Relaxed structures: WSi2N4 on MoTe2

In the stack, the two sheets are strained by up to about 3% to share a cell.

The stack (Mo9N52Si26Te18W13), relaxed in r2SCAN+rVV10:
118
Lattice="10.5331 0 0 -5.2665 9.1219 0 0 0 28.1899" pbc="T T F"
Te 0 2.027 6.987
Te 3.511 2.028 6.987
Te 7.022 2.027 6.987
Te -1.756 5.067 6.987
Te 1.756 5.068 6.987
Te 5.267 5.068 6.987
Te -3.511 8.109 6.987
Te 0 8.109 6.987
Te 3.511 8.109 6.987
Mo 0.001 0 8.796
Mo 3.511 0 8.795
Mo -1.755 3.04 8.796
Mo 1.754 3.041 8.796
Mo 5.266 3.04 8.796
Mo -3.509 6.082 8.795
Mo 0 6.082 8.794
Mo 3.51 6.082 8.795
Mo 1.755 9.121 8.795
Te 0 2.026 10.606
Te 3.508 2.027 10.604
Te 7.021 2.023 10.604
Te -1.752 5.067 10.605
Te 1.753 5.071 10.606
Te 5.267 5.07 10.601
Te -3.508 8.11 10.605
Te 0 8.107 10.607
Te 3.511 8.11 10.606
N 9.222 0.638 14.233
N 1.527 1.339 14.233
N 4.365 2.041 14.238
N 7.197 2.746 14.239
N -0.501 3.447 14.233
N 2.337 4.145 14.236
N 5.171 4.846 14.243
N -2.529 5.552 14.237
N 0.309 6.252 14.231
N 3.145 6.95 14.235
N 5.979 7.653 14.235
N -1.715 8.357 14.232
N 1.122 9.059 14.233
Si 4.767 0.403 14.716
Si 7.602 1.106 14.716
Si -0.095 1.808 14.713
Si 2.742 2.509 14.717
Si 5.577 3.211 14.722
Si -2.122 3.914 14.718
Si 0.715 4.615 14.715
Si 3.551 5.314 14.72
Si 6.386 6.018 14.72
Si -1.311 6.72 14.716
Si 1.525 7.42 14.715
Si 4.36 8.122 14.716
Si -3.336 8.824 14.715
N 4.767 0.403 16.454
N 7.602 1.105 16.454
N -0.095 1.807 16.453
N 2.741 2.509 16.455
N 5.576 3.21 16.458
N -2.121 3.913 16.456
N 0.715 4.615 16.454
N 3.551 5.315 16.456
N 6.387 6.018 16.456
N -1.311 6.719 16.454
N 1.525 7.42 16.453
N 4.361 8.122 16.454
N -3.336 8.824 16.454
W 0.309 0.17 17.704
W 3.146 0.871 17.704
W 5.982 1.573 17.705
W 8.818 2.275 17.704
W 1.12 2.976 17.704
W 3.956 3.678 17.705
W 6.792 4.38 17.705
W -0.905 5.082 17.705
W 1.93 5.783 17.704
W 4.766 6.485 17.705
W -2.931 7.187 17.704
W -0.095 7.888 17.704
W 2.74 8.59 17.704
N 4.766 0.404 18.955
N 7.602 1.105 18.956
N -0.095 1.807 18.955
N 2.74 2.509 18.956
N 5.577 3.211 18.956
N -2.12 3.912 18.956
N 0.715 4.613 18.955
N 3.551 5.316 18.956
N 6.387 6.017 18.956
N -1.311 6.719 18.955
N 1.525 7.421 18.955
N 4.361 8.122 18.955
N -3.336 8.824 18.955
Si 4.766 0.404 20.693
Si 7.602 1.105 20.693
Si -0.095 1.808 20.693
Si 2.741 2.509 20.693
Si 5.576 3.21 20.693
Si -2.121 3.912 20.693
Si 0.715 4.614 20.693
Si 3.552 5.316 20.693
Si 6.387 6.017 20.693
Si -1.311 6.719 20.693
Si 1.526 7.42 20.693
Si 4.362 8.122 20.693
Si -3.336 8.824 20.693
N 9.223 0.638 21.177
N 1.525 1.34 21.177
N 4.361 2.041 21.177
N 7.197 2.743 21.177
N -0.5 3.445 21.177
N 2.336 4.147 21.177
N 5.172 4.848 21.177
N -2.526 5.549 21.177
N 0.31 6.251 21.177
N 3.146 6.953 21.177
N 5.982 7.655 21.177
N -1.716 8.356 21.177
N 1.12 9.058 21.177
